Relaxed surfaces of Ge2Hf2AsTe (P4mm)

Miller indices refer to the conventional cell with roughly a = 3.8 Å, c = 8.4 Å. A slab's termination, or an adsorbate's site, needn't be the most stable one. Unless it was free, the lattice is the bulk crystal's, which may come from another functional.

A (001) slab (2 As, 4 Ge, 4 Hf and 2 Te atoms), relaxed in r2SCAN with the first 4 atoms held:
12
Lattice="3.7467 0 0 0 3.7467 0 0 0 29.8963" pbc="T T F"
Hf 0 0 13.001
As 1.873 1.873 13.915
Te 0 0 15.981
Hf 1.873 1.873 17.15
Te 0 0 7.341
Hf 1.873 1.873 8.683
Ge 1.873 0 10.812
Ge 0 1.873 10.812
Ge 1.873 0 19.282
Ge 0 1.873 19.282
Hf 0 0 21.494
As 1.873 1.873 22.305

A (110) slab (10 As, 20 Ge, 20 Hf and 10 Te atoms), relaxed in r2SCAN with the first 16 atoms held:
60
Lattice="8.4811 0 0 0 10.5973 0 0 0 28.2466" pbc="T T F"
Ge 8.434 1.325 12.799
Ge 8.434 3.974 12.799
Ge 8.434 6.623 12.799
Ge 8.434 9.273 12.799
As 3.057 0 14.123
Hf 6.292 0 14.123
Hf 2.143 2.649 14.123
Te 5.123 2.649 14.123
As 3.057 5.299 14.123
Hf 6.292 5.299 14.123
Hf 2.143 7.948 14.123
Te 5.123 7.948 14.123
Ge 8.434 1.325 15.448
Ge 8.434 3.974 15.448
Ge 8.434 6.623 15.448
Ge 8.434 9.273 15.448
Ge 0.425 0.779 7.737
Ge 0.427 4.452 7.741
Te 5.385 2.649 8.389
Te 5.369 7.948 8.421
As 2.766 5.307 8.623
As 2.764 10.59 8.616
Hf 6.472 0.021 8.908
Hf 6.472 5.282 8.906
Hf 2.31 2.65 9.083
Hf 2.32 7.951 9.17
Ge 0.028 6.629 10.092
Ge 0.023 9.273 10.125
Ge 0.002 1.355 10.207
Ge 0.005 3.948 10.209
Hf 6.255 2.649 11.4
Te 5.117 5.305 11.388
Hf 6.281 7.947 11.427
Te 5.117 10.591 11.383
Hf 2.149 0.016 11.529
As 3.173 2.65 11.531
Hf 2.148 5.284 11.533
As 3.177 7.95 11.548
Hf 2.145 0 16.712
Te 5.081 -0.001 16.721
As 3.17 2.649 16.697
Hf 2.178 5.297 16.71
As 3.16 7.949 16.696
Hf 6.268 2.642 16.844
Hf 6.269 7.953 16.847
Te 5.145 5.298 16.928
Ge 0.02 3.935 18.03
Ge 0.022 6.66 18.028
Ge 8.459 1.295 18.215
Ge 8.457 9.295 18.194
Hf 2.382 2.58 19.141
Hf 2.389 8.016 19.145
Hf 6.13 0.001 19.245
Hf 6.607 5.302 19.426
As 3.155 0 19.453
As 2.678 5.301 19.663
Te 5.382 2.7 19.889
Te 5.382 7.899 19.886
Ge 0.414 3.985 20.541
Ge 0.403 6.623 20.538

A (111) slab (5 As, 10 Ge, 10 Hf and 5 Te atoms), relaxed in r2SCAN with the first 8 atoms held:
30
Lattice="5.2986 0 0 2.6493 8.8853 0 0 0 26.3523" pbc="T T F"
Hf 5.299 5.216 11.266
Hf 5.299 0.465 12.558
As 2.649 1.338 12.83
Ge 3.974 6.866 13.169
Ge 6.623 6.866 13.169
Te 5.299 3.31 13.446
Hf 2.649 4.426 13.795
Hf 5.299 8.561 15.086
As 2.649 2.217 7.545
Hf 5.299 2.03 7.898
Ge 3.974 8.431 7.941
Ge 6.623 8.431 7.941
Te 5.299 5.017 8.058
Hf 2.649 6.067 8.771
Hf 2.649 1.237 10.17
As 5.299 2.174 10.424
Ge 3.965 7.682 10.594
Ge 6.632 7.682 10.594
Te 2.649 4.122 10.845
As 5.299 0.635 15.344
Ge 3.975 6.062 15.77
Ge 6.622 6.062 15.77
Te 2.649 2.481 15.923
Hf 5.299 3.576 16.373
Hf 2.649 7.959 17.476
As 5.299 8.776 17.92
Ge 3.958 5.364 18.299
Ge 6.639 5.364 18.299
Hf 2.649 2.845 18.617
Te 5.299 1.828 18.994

A (110) slab (5 As, 10 Ge, 10 Hf and 5 Te atoms), relaxed in r2SCAN:
30
Lattice="5.2986 0 0 0 8.4811 0 0 0 28.2466" pbc="T T F"
Ge 0.909 0.392 7.782
Te 2.723 5.326 8.387
As 5.292 2.708 8.661
Hf 0.07 6.421 8.888
Hf 2.627 2.24 9.097
Ge 4.022 8.441 10.15
Ge 1.417 8.409 10.231
Te 0.023 5.048 11.368
Hf 2.676 6.189 11.406
Hf 0.022 2.085 11.539
As 2.665 3.101 11.532
Ge 1.348 8.346 12.839
Ge 3.984 8.341 12.784
Hf 2.657 2.08 14.123
As 0.019 3.074 14.123
Te 2.673 5.051 14.123
Hf 0.029 6.18 14.123
Ge 1.348 8.346 15.407
Ge 3.984 8.341 15.463
Hf 0.022 2.085 16.707
As 2.665 3.101 16.715
Hf 2.676 6.189 16.84
Te 0.023 5.048 16.878
Ge 1.417 8.409 18.016
Ge 4.022 8.441 18.097
Hf 2.627 2.24 19.15
Hf 0.07 6.421 19.359
As 5.292 2.708 19.586
Te 2.723 5.326 19.86
Ge 0.909 0.392 20.465

A (110) slab (5 As, 10 Ge, 10 Hf and 5 Te atoms), relaxed in r2SCAN with the first 12 atoms held:
30
Lattice="5.2986 0 0 0 8.4811 0 0 0 26.9219" pbc="T T F"
Ge 1.325 8.434 11.474
Ge 3.974 8.434 11.474
Hf 2.649 2.143 12.799
As 0 3.057 12.799
Te 2.649 5.123 12.799
Hf 0 6.292 12.799
Ge 1.325 8.434 14.123
Ge 3.974 8.434 14.123
Hf 0 2.143 15.448
As 2.649 3.057 15.448
Te 0 5.123 15.448
Hf 2.649 6.292 15.448
Te 2.649 5.32 7.008
As 0 3.133 7.489
Hf 0 6.138 7.697
Hf 2.649 2.404 7.862
Ge 1.32 8.447 8.681
Ge 3.979 8.447 8.681
Hf 2.649 6.263 10.105
Hf 0 2.145 10.21
Te 0 5.077 10.21
As 2.649 3.17 10.259
Ge 1.319 8.452 16.735
Ge 3.98 8.452 16.735
Hf 2.649 2.251 17.874
Hf 0 6.451 18.04
As 0 2.614 18.414
Te 2.649 5.262 18.418
Ge 1.322 0.175 19.322
Ge 3.977 0.175 19.322

A (101) slab (5 As, 10 Ge, 10 Hf and 5 Te atoms), relaxed in r2SCAN with the first 14 atoms held:
30
Lattice="3.7467 0 0 0 9.2718 0 0 0 31.2571" pbc="T T F"
Hf 1.873 3.484 12.234
Hf 0 8.204 12.271
Ge 0 5.444 13.1
Te 0 1.658 13.476
As 1.873 8.283 14.354
Ge 1.873 4.687 14.814
Hf 1.873 1.97 15.661
Hf 0 6.69 15.698
Ge 0 3.93 16.527
Te 0 0.144 16.903
As 1.873 6.769 17.782
Ge 1.873 3.173 18.241
Hf 1.873 0.456 19.089
Hf 0 5.176 19.126
As 1.873 2.324 7.733
Ge 1.873 7.62 7.866
Hf 1.873 5.004 8.844
Hf 0 0.489 8.905
Ge 0 6.993 9.544
Te 0 3.195 10.022
As 1.873 0.522 10.915
Ge 1.873 6.205 11.385
Ge 0 2.409 19.938
Te 0 7.904 20.382
As 1.873 5.333 21.23
Ge 1.873 1.618 21.795
Hf 0 3.779 22.364
Hf 1.873 8.05 22.604
Ge 0 1.058 23.467
Te 0 6.333 24.062

A (211) slab (7 As, 14 Ge, 14 Hf and 7 Te atoms), relaxed in r2SCAN with the first 15 atoms held:
42
Lattice="8.3779 0 0 -3.3512 8.645 0 0 0 26.0851" pbc="T T F"
Ge 7.54 1.345 11.008
Hf 5.865 3.609 11.415
Hf 0 7.842 11.432
Ge 1.676 1.507 11.83
Te 0 4.918 12.01
As 2.513 7.107 12.431
Ge 4.189 1.67 12.652
Hf 2.513 3.934 13.058
Hf 5.027 8.167 13.076
Ge 6.702 1.832 13.474
Te 5.027 5.243 13.654
As -0.838 7.432 14.075
Ge 0.838 1.995 14.295
Hf -0.838 4.259 14.702
Hf 1.676 8.491 14.72
As 4.345 5.829 7.556
Ge 5.52 0.636 7.761
Hf 4.271 3.152 8.26
Ge -0.08 0.799 8.549
Te -1.456 4.092 8.478
Hf -1.836 7.083 8.462
As 0.86 7.006 8.764
Ge 2.472 1.074 8.866
Hf 0.837 3.165 9.847
Hf 3.34 7.482 9.78
Ge 4.999 1.231 10.196
Te 3.264 4.631 10.372
As -2.52 6.689 10.887
Ge 3.368 2.191 15.122
Te 1.668 5.601 15.262
As 4.244 7.595 15.675
Ge 5.823 2.331 16.061
Hf 1.715 0.105 16.198
Hf 4.187 4.656 16.396
Ge -0.05 2.424 17.273
Te -1.663 5.814 17.298
As 0.754 8.118 17.38
Ge 2.498 2.648 17.502
Hf 6.603 0.138 17.706
Hf 0.999 4.985 17.837
Ge 4.623 1.844 18.561
Te 3.371 6.033 18.998

A (312) slab (9 As, 18 Ge, 18 Hf and 9 Te atoms), relaxed in r2SCAN with the first 20 atoms held:
54
Lattice="10.0002 0 0 4.3853 10.4331 0 0 0 25.8259" pbc="T T F"
As 13.197 9.793 10.923
Te 4.252 3.634 11.479
Ge 2.145 0.482 11.8
Ge 9.338 5.698 11.8
Hf 5.375 8.275 11.818
Hf 10.453 8.317 11.794
As 7.408 2.641 12.064
Te 12.848 6.915 12.62
Hf 4.664 1.165 12.935
Ge 10.742 3.763 12.941
Ge 7.934 8.979 12.941
Hf 9.587 1.123 12.96
As 6.004 5.922 13.206
Te 11.444 10.196 13.761
Ge 2.145 1.827 14.082
Hf 3.26 4.446 14.076
Hf 8.183 4.404 14.101
Ge 9.338 7.044 14.082
As 4.6 9.203 14.347
Te 5.655 3.044 14.903
As 11.61 10.126 7.65
Ge 0.883 1.131 8.28
Ge 7.635 6.626 8.41
Hf 9.226 8.966 8.54
Hf 3.885 9.039 8.631
As 5.776 2.955 8.749
Te 11.387 7.224 8.972
As 5.038 6.699 9.344
Ge 6.597 9.612 9.282
Ge 9.277 4.393 9.533
Hf 8.134 1.688 9.593
Hf 3.314 1.756 9.554
Te 5.693 0.403 10.384
Ge 10.745 2.404 10.535
Hf 6.739 4.97 10.628
Hf 11.771 5.006 10.74
Ge 7.965 7.691 10.693
Hf 6.747 7.623 15.058
Ge 10.785 5.121 15.204
Hf 11.94 7.768 15.306
Ge 7.896 10.314 15.302
As 8.677 1.994 15.436
Hf 0.816 0.53 16.192
Ge 9.368 8.398 16.311
Hf 6.177 0.599 16.418
Te 4.201 6.211 16.417
Ge 1.994 3.119 16.725
As 7.718 5.738 16.708
Hf 9.266 3.783 17.233
Hf 4.59 3.559 17.367
Ge 10.35 6.302 17.466
Te 12.803 9.561 17.521
Ge 3.306 1.079 17.568
Te 6.902 2.562 18.651

A (212) slab (7 As, 14 Ge, 14 Hf and 7 Te atoms), relaxed in r2SCAN with the first 16 atoms held:
42
Lattice="8.3779 0 0 1.6756 9.1192 0 0 0 25.8884" pbc="T T F"
Ge 1.676 2.814 11.034
Hf 3.351 0.47 11.06
Ge 4.189 3.122 11.814
Hf 2.513 5.423 11.805
Te 5.027 6.818 12.155
As 7.54 9.047 12.175
Hf 8.378 1.086 12.618
Ge 6.702 3.43 12.593
Ge 0.838 3.738 13.372
Hf 7.54 6.038 13.364
As 2.513 0.543 13.733
Te 1.676 7.433 13.713
Hf 5.027 1.702 14.177
Ge 3.351 4.046 14.151
Ge 5.865 4.354 14.93
Hf 4.189 6.654 14.922
As 9.311 7.01 7.667
Ge 8.538 1.79 7.762
Hf 3.158 8.41 8.29
As 5.82 8.61 8.608
Ge 2.537 1.974 8.665
Hf 0.964 4.348 8.722
Te 3.601 5.486 8.799
Ge 5.04 2.252 9.306
Hf 8.373 8.995 9.522
Ge 7.62 2.521 10.096
Hf 5.867 4.737 10.356
Te 8.298 6.249 10.549
As 2.496 8.377 10.751
Te 6.722 8.069 15.188
As 7.57 1.043 15.328
Hf 1.738 2.188 15.621
Ge 8.344 4.63 15.849
Ge 2.525 4.89 16.55
Hf 9.199 7.322 16.51
As 4.116 1.704 16.868
Hf 6.532 2.709 17.12
Ge 5.05 5.21 17.221
Te 3.357 8.584 17.199
Hf 6.065 7.943 17.819
Ge 7.403 5.416 18.162
Te 6.722 0.102 18.752

A (313) slab (10 As, 20 Ge, 20 Hf and 10 Te atoms), relaxed in r2SCAN with the first 24 atoms held:
60
Lattice="9.2718 0 0 -1.514 11.751 0 0 0 26.7258" pbc="T T F"
Ge 6.201 0.202 11.217
Ge 5.444 6.077 11.217
Hf 8.204 2.252 11.518
Te 1.658 6.187 11.577
As -0.989 8.235 11.871
Hf 3.484 0.449 12.028
Ge 5.444 2.493 12.31
Ge 4.687 8.369 12.31
Hf 6.69 10.419 12.61
Te 1.658 2.603 12.669
As 8.283 4.651 12.964
Hf 1.97 8.616 13.121
Ge 4.687 4.785 13.403
Ge 3.93 10.66 13.403
Hf 6.69 6.835 13.703
Te 0.144 10.77 13.762
As 8.283 1.067 14.056
Hf 1.97 5.032 14.214
Ge 4.687 1.201 14.496
Ge 3.93 7.077 14.496
Hf 6.69 3.251 14.796
Te 0.144 7.186 14.855
As 6.769 9.234 15.149
Hf 1.97 1.448 15.307
As 0.721 10.886 7.71
Ge 5.981 11.104 7.807
Hf 0.434 1.002 8.557
As 0.812 7.327 8.845
Hf 3.348 11.254 8.807
Ge 6.904 1.52 9.002
Ge 6.098 7.292 8.982
Te 3.247 1.864 9.17
As -0.185 3.509 9.215
Hf -1 9.391 9.431
Hf 3.495 7.636 9.892
Ge 5.464 9.656 9.928
Ge 6.149 3.8 9.982
Hf 8.184 5.817 10.442
Te 1.669 9.761 10.497
As 0.585 0.034 10.908
Hf 3.539 4.021 11.032
Ge 3.91 3.49 15.586
Ge 3.183 9.322 15.686
Hf 5.272 11.519 15.782
Te 0.116 3.638 15.869
As 6.86 5.645 16.255
Hf 0.423 9.588 16.445
Ge 3.127 5.807 16.848
Hf 5.316 7.762 16.818
Ge 2.493 11.666 16.761
As 6.812 2.007 17.34
Te 0.205 0.013 17.372
Hf 0.283 6.038 17.535
Ge 3.197 2.236 17.727
Hf 5.377 4.14 17.879
Ge 2.557 8.11 17.878
Hf 0.344 2.675 18.393
Te 7.899 8.245 18.401
Ge 2.598 4.373 18.97
Te 7.908 4.583 19.594
